Relaxed structures: CdGaS2Cl

In CdGaS2Cl, every Cd atom was replaced by Zn or Hg. Each began in the structure of CdGaS2Cl, and the atoms and the lattice relaxed within its symmetry.

HgGaS2Cl (P2/m), held on the lattice of CdGaS2Cl, relaxed in PBE (VASP):
{"group": "P2/m", "cell": {"a": 4.423, "b": 3.532, "c": 7.82, "beta": 99.89}, "sites": [["Cl", "1a", 0, 0, 0], ["Ga", "1g", 0.5, 0, 0.5], ["Hg", "1e", 0.5, 0.5, 0], ["S", "2n", 0.3558, 0.5, 0.6718]]}
